Relaxed surfaces of Hf5TiN5 (C2/m)

Miller indices refer to the conventional cell with roughly a = 10.0 Å, b = 4.5 Å, c = 6.3 Å, beta = 108.8°. A slab's termination, or an adsorbate's site, needn't be the most stable one. Unless it was free, the lattice is the bulk crystal's, which may come from another functional.

A (010) slab (20 Hf, 20 N and 4 Ti atoms), relaxed in r2SCAN:
44
Lattice="6.3099 0 0 -3.0941 9.4444 0 0 0 21.7856" pbc="T T F"
N 3.155 0 7.445
N 0 3.157 7.435
N 3.216 6.287 7.435
N 3.191 3.142 7.466
Hf 1.608 4.722 7.5
N 0.024 6.302 7.466
Hf 1.63 1.621 7.596
Hf 4.713 1.64 7.57
Hf -1.497 7.804 7.57
Hf 1.585 7.824 7.596
Ti -1.547 4.722 7.743
Hf 0 0 9.721
N 1.625 1.552 9.727
N 4.71 1.62 9.708
N -1.495 7.824 9.708
N 1.59 7.892 9.727
Ti 3.155 0 9.815
Hf 0.031 3.163 9.811
Hf 3.165 3.167 9.801
N -1.547 4.722 9.807
Hf 0.051 6.278 9.801
Hf 3.185 6.282 9.811
N 3.155 0 11.979
Hf 1.577 1.56 11.975
Hf 4.753 1.556 11.985
Ti -1.547 4.722 11.971
Hf -1.537 7.889 11.985
Hf 1.639 7.885 11.975
N 3.208 3.102 12.078
N -0.017 3.17 12.059
Hf 1.608 4.722 12.065
N 0.008 6.342 12.078
N 3.233 6.275 12.059
Ti 3.155 0 14.043
Hf -0.023 3.101 14.19
Hf 3.205 3.082 14.216
Hf 3.238 6.343 14.19
Hf 0.011 6.362 14.216
Hf 0 0 14.286
N 4.726 1.58 14.319
N -1.547 4.722 14.341
N -1.511 7.864 14.319
N 1.608 1.565 14.351
N 1.608 7.879 14.351

A (010) slab with O added as an adsorbate (20 Hf, 20 N, 1 O and 4 Ti atoms), relaxed in r2SCAN with the first 22 atoms held:
45
Lattice="6.3099 0 0 -3.0941 9.4444 0 0 0 21.7856" pbc="T T F"
N 3.155 0 6.195
N 3.191 3.142 6.216
N 0 3.157 6.185
Hf 1.608 4.722 6.25
N 0.024 6.302 6.216
N 3.216 6.287 6.185
Hf 1.63 1.621 6.346
Hf 4.713 1.64 6.32
Hf -1.497 7.804 6.32
Hf 1.585 7.824 6.346
Ti -1.547 4.722 6.493
Hf 0 0 8.471
N 1.625 1.552 8.477
N 4.71 1.62 8.458
N -1.495 7.824 8.458
N 1.59 7.892 8.477
Ti 3.155 0 8.565
Hf 0.031 3.163 8.561
Hf 3.165 3.167 8.551
N -1.547 4.722 8.557
Hf 0.051 6.278 8.551
Hf 3.185 6.282 8.561
N 3.155 0 10.706
Hf 1.577 1.54 10.721
Hf 4.759 1.54 10.73
Ti -1.547 4.722 10.693
Hf -1.543 7.905 10.73
Hf 1.639 7.904 10.721
N 3.2 3.114 10.836
N -0.013 3.185 10.812
Hf 1.608 4.722 10.793
N 0.015 6.331 10.836
N 3.229 6.259 10.812
Ti 3.155 0 12.792
Hf -0.023 3.081 12.899
Hf 3.213 3.073 12.928
Hf 0.003 6.372 12.928
Hf 3.239 6.364 12.899
Hf 0 0 13.003
N 1.609 1.589 13.115
N 4.725 1.576 13.099
N -1.547 4.723 13.079
O 1.608 4.723 13.118
N -1.509 7.87 13.099
N 1.607 7.857 13.114

A (021) slab (25 Hf, 25 N and 5 Ti atoms), relaxed in r2SCAN with the first 20 atoms held:
55
Lattice="7.0373 0 0 2.8486 9.0549 0 0 0 25.5811" pbc="T T F"
N 1.381 1.759 11.037
Ti 6.324 6.287 11.037
Hf 1.366 3.965 11.383
N 6.3 8.483 11.378
Hf 3.479 1.615 11.735
N 8.395 6.173 11.731
Hf 8.432 8.382 12.095
N 5.621 1.536 12.459
Hf 3.499 6.095 12.454
Hf 5.612 3.744 12.807
N 3.527 8.282 12.811
Ti 0.654 1.423 13.152
N 5.597 5.95 13.152
N 7.667 3.619 13.493
Hf 5.582 8.157 13.498
N 2.725 1.31 13.846
Hf 7.695 5.806 13.85
Hf 2.762 3.519 14.21
Hf 4.866 1.231 14.569
N 2.799 5.728 14.574
N 2.98 7.178 7.725
Hf 0.254 0.173 7.819
N 7.262 2.267 8.258
Hf 4.91 6.752 8.326
N 5.026 9.004 8.55
Hf 7.076 4.324 8.656
N 7.023 6.625 8.936
Ti 2.102 2.108 9.171
N 2.074 4.29 9.264
Hf 6.979 8.837 9.323
Hf 2.078 6.482 9.463
N 4.145 1.985 9.593
Hf 4.19 4.149 9.896
Hf 6.26 1.803 10.21
N 4.255 6.406 10.308
N 6.343 4.056 10.651
Hf 4.242 8.62 10.718
N 4.926 3.431 14.909
Hf 2.784 7.966 14.905
N 7.029 1.116 15.229
Ti 4.917 5.652 15.252
Hf 6.999 3.278 15.617
N 4.877 7.797 15.616
Hf 2.148 0.92 15.955
N 6.955 5.492 15.992
Hf 7.064 7.755 16.492
Hf 2.107 5.526 16.623
N 4.171 0.886 16.757
Hf 4.163 3.088 16.899
Ti 6.204 0.871 17.104
N 9.174 7.664 17.095
N 4.164 5.308 17.365
N 6.133 2.955 17.612
Hf 4.154 7.482 17.612
Hf 6.203 5.027 17.919

A (110) slab (30 Hf, 30 N and 6 Ti atoms), relaxed in r2SCAN:
66
Lattice="5.4773 0 0 1.7726 12.0638 0 0 0 27.2396" pbc="T T F"
N 3.716 9.352 7.75
Hf 1.867 2.198 8.3
Hf 0.914 5.229 8.344
Hf 5.405 8.267 8.283
Hf 4.472 11.191 8.314
N 3.619 1.157 8.839
N 2.712 4.08 8.845
N 1.776 7.112 8.841
N 6.323 10.125 8.848
Ti 2.666 9.031 9.313
Hf 5.428 0.013 9.447
Hf 3.611 6.002 9.458
Ti 4.437 3.006 9.59
N 0.899 1.936 10.201
N 5.439 4.909 10.204
N 4.515 7.985 10.199
N 3.556 10.918 10.184
Hf 2.673 0.833 10.933
Hf 1.765 3.804 10.921
Hf 6.307 6.861 10.935
Hf 5.411 9.853 10.937
N 3.612 2.726 11.587
N 1.759 8.756 11.584
Hf 3.587 7.685 12.248
Hf 5.447 1.642 12.258
Hf 4.546 4.627 12.253
Hf 2.689 10.652 12.251
N 1.78 0.552 12.968
N 0.848 3.505 12.959
N 5.407 6.596 12.973
N 4.471 9.536 12.954
Ti 2.715 2.442 13.58
Hf 1.757 5.458 13.62
Hf 5.382 11.49 13.62
Ti 6.276 8.474 13.659
N 4.52 1.38 14.285
N 3.584 4.32 14.267
N 2.666 7.412 14.281
N 1.733 10.364 14.271
Hf 0.825 0.264 14.988
Hf 5.404 3.231 14.992
Hf 4.445 6.289 14.986
Hf 3.543 9.275 14.982
N 1.755 2.16 15.655
N 5.379 8.19 15.653
Hf 3.58 1.063 16.303
Hf 2.684 4.055 16.304
Hf 1.748 7.112 16.318
Hf 6.318 10.083 16.306
N 4.476 2.932 17.041
N 3.552 6.008 17.035
N 2.615 8.98 17.039
N 7.208 12.062 17.055
Ti 4.554 7.911 17.649
Hf 5.38 4.914 17.781
Hf 3.563 10.903 17.793
Ti 0.847 1.886 17.926
N 2.668 0.791 18.391
N 1.737 3.804 18.398
N 6.279 6.836 18.394
N 5.372 9.759 18.4
Hf 2.6 5.687 18.896
Hf 1.647 8.718 18.94
Hf 6.291 11.789 18.926
Hf 3.586 2.65 18.957
N 5.275 1.564 19.49

A (021) slab (50 Hf, 50 N and 10 Ti atoms), relaxed in r2SCAN:
110
Lattice="9.4925 0 0 -4.2237 13.426 0 0 0 25.5765" pbc="T T F"
Hf -3.923 13.304 7.548
N 2.217 0.459 7.898
Hf 5.931 3.989 8.011
Hf 3.75 10.697 8.043
N 0.152 7.189 8.078
N 5.871 11.356 8.205
Hf 4.124 1.244 8.296
N 7.926 4.558 8.328
Hf 2.026 7.967 8.291
N 4.238 8.677 8.529
N 6.287 2.024 8.599
Ti 0.383 5.396 8.77
N 2.602 6.049 8.913
Ti -1.636 12.053 8.86
N 0.486 12.764 8.933
Hf 8.459 2.639 8.982
Hf 6.285 9.445 9.008
N -1.086 10.06 9.227
Hf 2.574 13.412 9.238
N 1.018 3.379 9.267
Hf 4.614 6.702 9.31
Hf 3.097 3.995 9.456
Hf 1.006 10.721 9.483
Hf 1.524 1.287 9.919
N 5.269 4.582 9.938
Hf -0.555 8.044 9.851
N 3.138 11.303 9.993
N 3.674 1.895 10.278
Hf 7.364 5.24 10.334
N 1.55 8.603 10.288
Hf 5.253 11.996 10.354
Ti 5.77 2.591 10.689
N -0.061 5.948 10.684
Ti 3.633 9.305 10.689
N -2.132 12.661 10.769
N 7.864 3.265 11.028
N 5.758 9.982 11.032
Hf 2.061 6.588 11.054
Hf -0.03 13.327 11.07
N 6.28 0.564 11.366
Hf 0.471 3.867 11.418
N 4.17 7.284 11.369
Hf -1.62 10.597 11.447
Hf 8.406 1.196 11.738
Hf 6.31 7.896 11.702
N -1.058 8.508 12.041
N 1.057 1.81 12.082
Hf 4.749 5.189 12.053
Hf 2.643 11.913 12.077
Hf 3.146 2.488 12.403
N 6.837 5.824 12.432
Hf 1.03 9.201 12.413
N 4.731 12.535 12.448
N 5.244 3.16 12.788
Ti -0.564 6.526 12.781
N 3.132 9.873 12.788
Ti -2.665 13.219 12.795
N 3.651 0.495 13.144
N 1.533 7.21 13.129
Hf 7.342 3.831 13.174
Hf 5.234 10.544 13.163
Hf 5.739 1.13 13.524
N -0.061 4.509 13.494
Hf 3.621 7.832 13.5
N -2.171 11.237 13.536
Hf 2.082 5.124 13.838
Hf -0.046 11.849 13.875
Hf -1.609 9.149 14.13
Hf 0.525 2.453 14.159
N 4.208 5.756 14.21
N 2.094 12.461 14.208
N 2.624 3.054 14.548
Hf 6.294 6.418 14.507
N 0.506 9.763 14.544
Hf 4.203 13.158 14.523
N -1.097 7.084 14.808
N 1.056 0.371 14.893
Ti 4.718 3.728 14.887
Ti 2.631 10.441 14.887
Hf 3.124 1.079 15.243
Hf 1.011 7.749 15.223
N 6.814 4.424 15.298
N 4.715 11.143 15.288
N 5.219 1.737 15.638
N 3.126 8.442 15.584
Hf -0.529 5.032 15.657
Hf -2.673 11.701 15.725
Hf 7.391 2.324 16.121
Hf 5.258 9.024 16.093
N -0.023 2.94 16.31
Hf 3.69 6.333 16.339
N -2.142 9.686 16.349
Hf 1.65 13.044 16.266
Hf 2.029 3.681 16.595
N 5.779 6.981 16.644
Hf -0.021 10.3 16.568
N 7.886 0.271 16.664
Ti -1.592 7.693 16.717
Ti 0.613 0.924 16.807
N 4.201 4.296 16.977
N 2.026 11.068 17.047
N 2.562 1.762 17.249
Hf 6.364 5.076 17.28
Hf 4.239 11.779 17.286
N 0.393 8.39 17.371
Hf 2.514 9.049 17.534
N -3.381 12.556 17.499
Hf 4.557 2.33 17.566
N -1.221 5.861 17.678
Hf 0.695 6.441 18.028

A (110) slab (15 Hf, 15 N and 3 Ti atoms), relaxed in r2SCAN with the first 11 atoms held:
33
Lattice="5.4773 0 0 -1.8523 6.0319 0 0 0 26.5541" pbc="T T F"
Hf -0.031 1.647 11.58
Hf -0.938 4.623 11.583
N 0.858 3.511 12.249
N 1.797 0.559 12.264
Ti 2.683 2.442 12.934
Hf 1.757 5.458 12.934
N 4.508 1.374 13.62
N 3.569 4.326 13.605
Hf 0.827 0.261 14.286
Hf -0.08 3.237 14.289
N 1.749 2.155 14.974
Hf 1.846 2.21 7.626
Hf 0.899 5.209 7.671
N 3.627 1.128 8.138
N 2.724 4.085 8.152
Hf 3.602 6.025 8.752
Ti 4.431 2.991 8.89
N 0.892 1.937 9.532
N -0.068 4.897 9.525
Hf 2.676 0.827 10.241
Hf 1.767 3.811 10.234
N 3.61 2.726 10.905
Hf 3.576 1.072 15.623
Hf 2.678 4.042 15.624
N 4.476 2.933 16.359
N 3.559 6.02 16.365
Hf -0.069 4.887 17.085
Ti 0.831 1.882 17.251
N 2.665 0.796 17.693
N 1.733 3.768 17.7
Hf 2.658 5.732 18.245
Hf 3.575 2.658 18.281
N -0.214 1.551 18.803

A (201) slab (20 Hf, 20 N and 4 Ti atoms), relaxed in r2SCAN with the first 17 atoms held:
44
Lattice="4.5238 0 0 -2.2619 9.219 0 0 0 27.4223" pbc="T T F"
Hf 0 6.003 11.274
Hf 2.262 8.147 11.79
N 0 8.159 11.783
N 0 1.09 12.348
Ti 2.262 1.09 12.348
N 2.262 3.24 12.913
Hf 0 3.252 12.906
Hf 2.262 5.396 13.423
N 0 5.418 13.458
Hf 0 7.599 13.964
Hf 0 0.584 14.506
N 2.262 0.562 14.47
N 0 2.74 15.015
Hf 2.262 2.728 15.022
Ti 0 4.89 15.58
N 2.262 4.89 15.58
N 0 7.04 16.145
Hf 0.001 0.258 7.568
N 0 2.244 7.92
Hf 2.262 2.283 8.217
N 2.262 4.446 8.464
Hf 0 4.387 8.663
N 0 6.51 9.083
Ti 2.262 6.347 9.271
Hf 0 8.61 9.605
N 2.262 8.636 9.592
Hf 0 1.62 10.217
N 2.262 1.588 10.267
Hf 2.262 3.803 10.756
N 2.262 5.985 11.285
Hf 2.262 7.04 16.07
Hf 2.262 0.021 16.618
N 2.262 9.188 16.614
Hf 0.001 2.129 17.155
N 0 4.383 17.84
Hf 2.262 4.433 17.854
Hf 0 6.62 18.197
N 2.262 6.577 18.234
Ti 2.262 8.756 18.585
N 0.001 8.611 18.859
Hf 2.262 1.478 19.266
N 0 1.498 19.448
Hf 0.001 3.501 19.779
N 2.261 3.583 19.892

A (021) slab (25 Hf, 25 N and 5 Ti atoms), relaxed in r2SCAN with the first 22 atoms held:
55
Lattice="7.0373 0 0 2.8486 9.0549 0 0 0 25.217" pbc="T T F"
N 2.084 4.292 10.654
Hf 7.036 8.829 10.659
N 4.179 1.982 11.007
Hf 2.112 6.479 11.012
Hf 4.216 4.191 11.371
Hf 6.32 1.904 11.731
N 4.253 6.4 11.735
N 6.348 4.09 12.088
Hf 4.245 8.608 12.083
N 1.381 1.759 12.429
Ti 6.324 6.287 12.429
Hf 1.366 3.965 12.774
N 6.3 8.483 12.77
Hf 3.479 1.615 13.127
N 8.395 6.173 13.122
Hf 8.432 8.382 13.486
Hf 3.499 6.095 13.846
N 5.621 1.536 13.85
Hf 5.612 3.744 14.199
N 3.527 8.282 14.203
Ti 0.654 1.423 14.544
N 5.597 5.95 14.544
Hf 7.824 2.662 7.659
N 5.869 7.162 7.725
Hf 2.857 0.13 7.915
N 7.868 4.738 7.972
N 2.82 2.451 8.185
Ti 7.664 6.855 8.409
N 4.855 0.11 8.525
Hf 2.794 4.647 8.664
Hf 4.855 2.217 8.948
N 2.779 6.827 8.855
Hf 9.811 9.029 9.1
Hf 4.884 6.76 9.524
N 7.056 2.211 9.594
N 4.953 8.93 9.92
Hf 7.051 4.407 9.977
Ti 2.065 2.08 10.326
N 7.002 6.596 10.33
N 7.682 3.64 14.924
Hf 5.603 8.159 14.888
N 2.721 1.334 15.224
Hf 7.751 5.883 15.327
Hf 2.803 3.545 15.74
Hf 4.917 1.222 15.998
N 2.832 5.71 15.984
N 4.914 3.414 16.312
Hf 2.828 7.914 16.289
Ti 4.879 5.653 16.425
N 6.991 1.114 16.655
Hf 6.924 3.402 16.926
N 4.812 7.761 17.058
Hf 1.976 0.929 17.187
N 6.751 5.465 17.339
Hf 6.783 7.475 17.679

A (13-2) slab (40 Hf, 40 N and 8 Ti atoms), relaxed in r2SCAN with the first 33 atoms held:
88
Lattice="7.0373 0 0 1.4813 14.0785 0 0 0 26.5758" pbc="T T F"
Hf 4.304 1.735 11.574
Hf 2.191 4.111 11.57
Hf 7.124 6.427 11.582
Hf 5.02 8.742 11.593
Hf 2.907 11.119 11.589
Ti 7.865 13.466 11.582
N 7.889 11.346 12.249
N 7.087 4.298 12.273
N 4.992 6.634 12.275
N 2.922 8.99 12.262
N 5.794 13.683 12.25
Hf 7.095 2.167 12.949
Ti 5.016 4.514 12.942
Hf 2.937 6.861 12.935
Hf 7.861 9.238 12.93
Hf 5.757 11.553 12.942
Hf 3.653 13.869 12.954
N 0.073 0.038 13.622
N 5.04 2.394 13.609
N 2.945 4.731 13.611
N 5.719 9.424 13.634
N 3.625 11.761 13.635
Hf 5.012 0.286 14.291
Hf 2.908 2.601 14.303
Hf 0.804 4.917 14.314
Hf 5.728 7.294 14.31
Ti 3.649 9.64 14.303
Hf 1.569 11.987 14.295
N 2.871 0.472 14.994
N 0.776 2.809 14.996
N 5.743 5.164 14.983
N 3.673 7.52 14.97
N 1.578 9.857 14.971
Hf 3.538 7.332 7.695
Hf 1.507 9.798 7.652
Ti 6.375 12.083 7.905
N 6.485 10.037 8.138
N 1.487 7.694 8.187
N 3.459 5.335 8.308
N 4.422 12.275 8.284
Hf 4.36 10.183 8.737
Hf 2.336 12.597 8.826
Hf 5.644 0.884 8.928
Hf 6.486 8.024 8.91
Hf 1.484 5.589 8.988
Ti 3.514 3.379 9.115
N 3.631 1.159 9.518
N 1.483 3.442 9.455
N 4.293 8.072 9.544
N 2.234 10.47 9.558
N 7.176 12.874 9.597
Hf 1.505 1.353 10.101
Hf 4.323 5.967 10.235
Ti 2.258 8.361 10.237
Hf 7.186 10.708 10.246
Hf 5.027 13.145 10.203
Hf 6.498 3.595 10.254
N 6.37 1.479 10.909
N 4.342 3.879 10.939
N 2.246 6.231 10.904
N 7.191 8.568 10.916
N 2.894 13.253 10.879
Ti 0.819 0.672 15.636
Hf 5.761 3.06 15.601
Hf 1.518 7.675 15.72
Hf 4.354 12.422 15.704
Hf 3.579 5.335 15.777
Hf 6.426 9.977 15.783
N 4.338 10.241 16.258
N 5.745 0.932 16.373
N 1.467 5.605 16.378
N 6.427 7.9 16.355
N 2.278 12.642 16.369
Ti 6.462 5.792 16.776
Hf 4.378 8.042 16.94
Hf 2.198 10.457 16.941
Hf 1.441 3.489 16.962
Hf 3.599 1.252 17.129
Hf 7.097 12.823 17.258
N 7.297 10.825 17.449
N 4.562 6.085 17.643
N 1.476 1.354 17.673
N 6.523 3.77 17.721
N 5.013 13.237 17.651
Hf 3.031 13.448 18.218
Hf 6.388 1.635 18.258
Hf 4.596 4.11 18.41
N 4.47 2.099 18.815
